Relaxed structures: P4/mbm Nb3B2(100) on P21/c La2SiO5(010)

3 cells of Nb3B2(100) on 1 of La2SiO5(010), with [01-1] along [001]; the film is strained by +3.8% and −2.9% in the plane and +0.3% along its normal. The learned potential PET-MAD placed the film on the substrate, for up to three pairs of terminations. DFT then relaxed up to 6 Å on each side of the interface, with the rest of the substrate held and the rest of the film rigid, and the same atoms of each slab alone.

The strained slab of P4/mbm Nb3B2(100) alone (24 B and 36 Nb atoms), relaxed in r2SCAN+rVV10:
60
Lattice="7.0117 0 0 -2.962 8.7938 0 0 0 25.6" pbc="T T F"
Nb 2.22 1.578 7.22
Nb 3.569 4.509 7.22
Nb -2.092 7.44 7.22
B 0.184 0.778 7.695
B 1.534 3.709 7.695
B 2.884 6.64 7.695
Nb 4.876 2.008 8.041
Nb -0.786 4.939 8.041
Nb 0.564 7.87 8.041
B 1.338 0.191 8.902
B 2.688 3.122 8.902
B 4.038 6.054 8.902
Nb 0.283 2.546 9.286
Nb 1.633 5.477 9.286
Nb 2.982 8.409 9.286
Nb 3.16 1.068 10.135
Nb 4.51 3.999 10.135
Nb -1.152 6.93 10.135
B 5.401 1.74 10.572
B -0.26 4.672 10.572
B 1.089 7.603 10.572
Nb 0.637 0.563 11.259
Nb 1.987 3.494 11.259
Nb 3.336 6.425 11.259
B 4.218 2.331 11.899
B -1.443 5.263 11.899
B -0.093 8.194 11.899
Nb 5.15 0.053 12.36
Nb -0.512 2.985 12.36
Nb 0.838 5.916 12.36
Nb 2.32 1.516 13.242
Nb 3.67 4.447 13.242
Nb -1.992 7.378 13.242
B 0.039 0.867 13.693
B 1.389 3.799 13.693
B 2.739 6.73 13.693
Nb 4.819 2.029 14.337
Nb -0.842 4.961 14.337
Nb 0.508 7.892 14.337
B 1.223 0.267 15.008
B 2.573 3.199 15.008
B 3.923 6.13 15.008
Nb 0.313 2.545 15.452
Nb 1.663 5.476 15.452
Nb 3.013 8.407 15.452
Nb 3.13 1.07 16.304
Nb 4.48 4.001 16.304
Nb -1.181 6.933 16.304
B 5.491 1.679 16.702
B -0.171 4.61 16.702
B 1.179 7.541 16.702
Nb 0.645 0.579 17.558
Nb 1.995 3.51 17.558
Nb 3.345 6.442 17.558
B 4.33 2.256 17.891
B -1.332 5.187 17.891
B 0.018 8.119 17.891
Nb 5.018 0.129 18.387
Nb -0.644 3.06 18.387
Nb 0.706 5.991 18.387

The interface (24 B, 20 La, 36 Nb, 50 O and 10 Si atoms), relaxed in r2SCAN+rVV10:
140
Lattice="7.0117 0 0 -2.962 8.7938 0 0 0 44.8" pbc="T T F"
O -0.28 3.738 6.782
O -0.182 1.078 7.569
O 1.026 7.808 7.579
La -1.102 8.633 7.626
La 0.918 5.48 7.829
Si -0.38 2.646 7.936
O -1.247 6.298 8.014
O 3.266 5.423 8.366
O 5.292 2.623 8.935
O 0.806 3.132 8.994
Si 4.555 6.111 9.084
La 5.159 0.142 9.261
O 2.796 0.94 9.383
O 4.349 7.703 9.496
La 3.096 3.392 9.775
O 4.907 5.214 10.384
O 1.329 5.254 10.42
La -0.475 3.397 11.142
La 1.575 0.075 11.326
O 6.346 0.999 11.303
O 0.948 7.767 11.279
Si 1.122 6.204 11.7
O 1.717 2.571 11.754
O 4.192 3.191 12.018
O -0.131 5.59 12.558
O 2.348 6.218 12.808
Si 2.915 2.626 12.862
O -2.303 7.8 13.226
La 2.444 8.693 13.213
O 3.111 1.05 13.271
La 4.545 5.372 13.432
O 2.676 3.582 14.133
O -0.83 3.582 14.172
La 1.04 5.372 14.874
O 6.617 1.05 15.035
O 1.203 7.8 15.08
La -1.062 8.693 15.093
Si -0.591 2.626 15.444
O -1.158 6.218 15.498
O 3.375 5.59 15.748
O 0.674 3.204 16.309
O 5.208 2.575 16.559
Si 4.641 6.167 16.613
La 5.111 0.101 16.963
O 2.846 0.994 16.977
O -2.568 7.744 17.022
La 3.01 3.422 17.183
O 1.373 5.212 17.923
O 4.879 5.212 17.884
La -0.496 3.422 18.625
La 1.605 0.101 18.844
O 6.352 0.994 18.831
O 0.938 7.744 18.785
O 1.702 2.575 19.248
Si 1.135 6.167 19.194
O 4.18 3.204 19.498
O -0.125 5.548 20.045
O 2.334 6.26 20.315
Si 2.912 2.623 20.365
O 3.116 1.064 20.816
O -2.315 7.876 20.767
La 2.485 8.771 20.793
La 4.508 5.363 20.853
O 2.637 3.623 21.583
O -1.053 3.527 21.791
La 1.014 5.362 22.293
O 1.3 7.824 22.699
La -0.983 8.666 22.726
O -0.334 1.134 22.752
O -1.233 6.183 22.771
Si -0.688 2.717 23.142
O 3.275 5.505 23.369
O 0.622 3.465 23.778
Si 4.658 6.077 23.963
O 5.19 2.555 24.331
O -2.408 7.605 24.501
La 2.483 8.78 24.57
O 2.934 0.89 24.66
La 2.663 3.249 24.801
O 5.213 5.123 25.148
Nb 5.132 3.409 26.515
Nb 3.199 0.452 26.616
Nb -1.112 6.406 26.634
B 2.704 4.531 27.44
B 1.309 1.647 27.482
B 3.959 7.464 27.53
Nb 1.663 6.885 27.731
Nb 5.994 0.991 27.822
Nb 0.368 3.97 27.826
Nb 3.223 2.474 28.601
Nb 4.55 5.389 28.673
Nb -1.177 8.352 28.69
B 4.082 0.188 29.044
B 5.465 3.124 29.036
B -0.21 6.077 29.036
Nb 2.003 4.922 29.747
Nb 0.646 1.99 29.762
Nb 3.316 7.854 29.773
B 2.892 0.829 30.409
B 4.251 3.726 30.398
B -1.427 6.668 30.428
Nb 5.166 1.463 30.874
Nb -0.485 4.393 30.866
Nb 0.844 7.326 30.868
Nb 2.349 2.922 31.727
Nb 3.69 5.854 31.735
Nb -1.971 8.792 31.745
B 0.061 2.271 32.202
B 1.411 5.203 32.202
B 2.761 8.134 32.202
Nb 3.483 0.514 32.86
Nb 4.833 3.445 32.86
Nb -0.828 6.376 32.86
B 1.248 1.677 33.486
B 2.598 4.609 33.486
B 3.948 7.54 33.486
Nb 5.96 1.038 33.971
Nb 0.298 3.97 33.971
Nb 1.648 6.901 33.971
Nb 3.162 2.485 34.82
Nb 4.512 5.417 34.82
Nb -1.15 8.348 34.82
B 4.072 0.216 35.336
B 5.422 3.147 35.336
B -0.24 6.078 35.336
Nb 0.647 1.987 35.898
Nb 1.996 4.918 35.898
Nb 3.346 7.849 35.898
B 2.847 0.839 36.574
B 4.197 3.77 36.574
B -1.465 6.702 36.574
Nb 5.125 1.474 37.124
Nb -0.537 4.405 37.124
Nb 0.813 7.337 37.124
Nb 0.893 0.09 37.865
Nb 2.243 3.021 37.865
Nb 3.593 5.952 37.865
B 0.099 2.29 38.081
B 1.449 5.221 38.081
B 2.799 8.153 38.081

The strained slab of P4/mbm Nb3B2(100) alone (24 B and 36 Nb atoms), relaxed in r2SCAN+rVV10:
60
Lattice="7.0117 0 0 -2.962 8.7938 0 0 0 25.6" pbc="T T F"
Nb 3.283 0.527 7.108
Nb 4.633 3.458 7.108
Nb -1.029 6.39 7.108
B 1.263 1.595 7.902
B 2.612 4.526 7.902
B 3.962 7.457 7.902
Nb 5.955 1.004 8.155
Nb 0.293 3.935 8.155
Nb 1.643 6.866 8.155
Nb 3.136 2.445 9.052
Nb 4.486 5.376 9.052
Nb -1.176 8.307 9.052
B 4.059 0.175 9.432
B 5.409 3.107 9.432
B -0.253 6.038 9.432
Nb 0.571 1.973 10.152
Nb 1.921 4.904 10.152
Nb 3.271 7.836 10.152
B 2.838 0.793 10.826
B 4.188 3.724 10.826
B -1.474 6.655 10.826
Nb 5.107 1.444 11.258
Nb -0.555 4.376 11.258
Nb 0.795 7.307 11.258
Nb 2.284 2.909 12.13
Nb 3.634 5.84 12.13
Nb -2.028 8.771 12.13
B 0.006 2.253 12.598
B 1.356 5.185 12.598
B 2.706 8.116 12.598
Nb 3.429 0.496 13.257
Nb 4.779 3.427 13.257
Nb -0.883 6.358 13.257
B 1.193 1.659 13.882
B 2.543 4.591 13.882
B 3.893 7.522 13.882
Nb 5.905 1.021 14.368
Nb 0.243 3.952 14.368
Nb 1.593 6.883 14.368
Nb 3.107 2.467 15.217
Nb 4.457 5.399 15.217
Nb -1.205 8.33 15.217
B 4.017 0.198 15.732
B 5.367 3.129 15.732
B -0.295 6.06 15.732
Nb 0.592 1.969 16.294
Nb 1.942 4.9 16.294
Nb 3.292 7.831 16.294
B 2.792 0.821 16.971
B 4.142 3.752 16.971
B -1.52 6.684 16.971
Nb 5.07 1.456 17.521
Nb -0.592 4.388 17.521
Nb 0.758 7.319 17.521
Nb 0.838 0.072 18.262
Nb 2.188 3.003 18.262
Nb 3.538 5.934 18.262
B 0.044 2.272 18.478
B 1.394 5.204 18.478
B 2.744 8.135 18.478

The interface (24 B, 20 La, 36 Nb, 50 O and 10 Si atoms), relaxed in r2SCAN+rVV10:
140
Lattice="7.0117 0 0 -2.962 8.7938 0 0 0 44.8" pbc="T T F"
O -0.28 3.738 6.698
O -0.182 1.078 7.485
O 1.026 7.808 7.495
La -1.102 8.633 7.542
La 0.918 5.48 7.745
Si -0.38 2.646 7.853
O -1.247 6.298 7.93
O 3.266 5.423 8.282
O 5.292 2.623 8.851
O 0.806 3.132 8.91
Si 4.555 6.111 9
La 5.159 0.142 9.177
O 2.796 0.94 9.299
O 4.349 7.703 9.412
La 3.096 3.392 9.691
O 4.907 5.214 10.3
O 1.329 5.254 10.336
La -0.475 3.397 11.058
La 1.575 0.075 11.242
O 6.346 0.999 11.219
O 0.948 7.767 11.195
Si 1.122 6.204 11.616
O 1.717 2.571 11.67
O 4.192 3.191 11.934
O -0.131 5.59 12.474
O 2.348 6.218 12.724
Si 2.915 2.626 12.778
O -2.303 7.8 13.142
La 2.444 8.693 13.129
O 3.111 1.05 13.187
La 4.545 5.372 13.348
O 2.676 3.582 14.049
O -0.83 3.582 14.088
La 1.04 5.372 14.79
O 6.617 1.05 14.951
O 1.203 7.8 14.996
La -1.062 8.693 15.009
Si -0.591 2.626 15.36
O -1.158 6.218 15.414
O 3.375 5.59 15.664
O 0.674 3.204 16.225
O 5.208 2.575 16.475
Si 4.641 6.167 16.529
La 5.111 0.101 16.879
O 2.846 0.994 16.893
O -2.568 7.744 16.938
La 3.01 3.422 17.099
O 1.373 5.212 17.839
O 4.879 5.212 17.8
La -0.496 3.422 18.541
O 6.352 0.994 18.747
O 0.938 7.744 18.702
La 1.605 0.101 18.76
Si 1.135 6.167 19.11
O 1.702 2.575 19.165
O 4.18 3.204 19.414
O -0.139 5.612 19.959
O 2.341 6.254 20.218
Si 2.922 2.61 20.267
O -2.257 7.793 20.691
La 2.483 8.739 20.697
O 3.1 1.066 20.773
La 4.528 5.39 20.759
O -0.806 3.417 21.331
O 2.709 3.632 21.492
La 0.975 5.384 22.179
O -0.16 0.993 22.462
O 1.217 7.867 22.64
Si -0.534 2.593 22.7
La -1.028 8.584 22.709
O -1.219 6.061 22.896
O 3.259 5.725 23.025
O 0.679 3.353 23.457
O 5.136 2.372 23.595
La 3.018 3.234 23.987
Si 4.544 6.037 23.973
La 5.296 0.13 24.512
O -2.419 7.549 24.579
O 2.955 1.03 24.841
O 4.544 4.853 25.07
B 0.09 0.954 26.747
B 1.568 3.8 26.681
Nb 2.357 1.554 26.81
B 2.705 6.872 26.784
Nb -2.113 7.593 26.869
Nb 3.674 4.545 26.968
Nb -0.472 3.051 27.702
Nb 0.832 5.984 27.714
Nb 5.145 0.123 27.785
B 4.186 2.446 28.213
B -1.45 5.377 28.24
B -0.143 8.292 28.22
Nb 0.66 0.632 28.948
Nb 2 3.554 28.943
Nb 3.373 6.481 28.925
B 5.432 1.82 29.486
B -0.229 4.726 29.487
B 1.1 7.655 29.493
Nb 3.165 1.142 29.992
Nb 4.524 4.065 29.996
Nb -1.145 7.005 30.005
Nb 0.307 2.628 30.86
Nb 1.646 5.555 30.856
Nb 2.999 8.491 30.858
B 1.256 0.33 31.341
B 2.608 3.26 31.337
B 3.956 6.192 31.336
Nb 4.844 2.096 31.991
Nb -0.818 5.027 31.991
Nb 0.532 7.959 31.991
B 0.073 0.925 32.649
B 1.423 3.856 32.649
B 2.772 6.787 32.649
Nb 2.35 1.583 33.082
Nb 3.7 4.514 33.082
Nb -1.962 7.446 33.082
Nb 5.181 0.112 33.975
Nb -0.481 3.044 33.975
Nb 0.869 5.975 33.975
B 4.265 2.385 34.395
B -1.397 5.316 34.395
B -0.047 8.248 34.395
Nb 0.652 0.635 35.095
Nb 2.002 3.567 35.095
Nb 3.352 6.498 35.095
B 5.485 1.776 35.785
B -0.177 4.708 35.785
B 1.173 7.639 35.785
Nb 3.213 1.111 36.161
Nb 4.563 4.043 36.161
Nb -1.099 6.974 36.161
Nb 0.372 2.598 37.046
Nb 1.722 5.529 37.046
Nb 3.072 8.461 37.046
B 1.367 0.236 37.309
B 2.716 3.168 37.309
B 4.066 6.099 37.309
Nb 4.697 2.144 38.119
Nb -0.965 5.075 38.119
Nb 0.385 8.006 38.119

The strained slab of P4/mbm Nb3B2(100) alone (24 B and 36 Nb atoms), relaxed in r2SCAN+rVV10:
60
Lattice="7.0117 0 0 -2.962 8.7938 0 0 0 25.6" pbc="T T F"
B 0.083 0.95 7.093
B 1.433 3.881 7.093
B 2.783 6.812 7.093
Nb 2.232 1.683 7.321
Nb 3.581 4.614 7.321
Nb -2.08 7.545 7.321
Nb 5.129 0.133 8.059
Nb -0.532 3.064 8.059
Nb 0.817 5.995 8.059
B 4.188 2.438 8.585
B -1.474 5.369 8.585
B -0.124 8.301 8.585
Nb 0.666 0.636 9.29
Nb 2.016 3.567 9.29
Nb 3.366 6.499 9.29
B 5.43 1.803 9.834
B -0.231 4.734 9.834
B 1.118 7.666 9.834
Nb 3.186 1.136 10.367
Nb 4.536 4.067 10.367
Nb -1.126 6.998 10.367
Nb 0.305 2.625 11.217
Nb 1.655 5.556 11.217
Nb 3.005 8.487 11.217
B 1.262 0.331 11.694
B 2.612 3.262 11.694
B 3.962 6.193 11.694
Nb 4.85 2.097 12.348
Nb -0.812 5.029 12.348
Nb 0.538 7.96 12.348
B 0.079 0.926 13.006
B 1.429 3.857 13.006
B 2.779 6.788 13.006
Nb 2.357 1.584 13.44
Nb 3.706 4.516 13.44
Nb -1.955 7.447 13.44
Nb 5.188 0.114 14.332
Nb -0.474 3.045 14.332
Nb 0.876 5.976 14.332
B 4.271 2.386 14.753
B -1.391 5.317 14.753
B -0.041 8.249 14.753
Nb 0.658 0.636 15.453
Nb 2.008 3.568 15.453
Nb 3.358 6.499 15.453
B 5.491 1.778 16.142
B -0.171 4.709 16.142
B 1.179 7.64 16.142
Nb 3.219 1.113 16.518
Nb 4.569 4.044 16.518
Nb -1.093 6.975 16.518
Nb 0.378 2.599 17.404
Nb 1.728 5.53 17.404
Nb 3.078 8.462 17.404
B 1.373 0.238 17.667
B 2.723 3.169 17.667
B 4.073 6.1 17.667
Nb 4.703 2.145 18.477
Nb -0.959 5.076 18.477
Nb 0.391 8.007 18.477
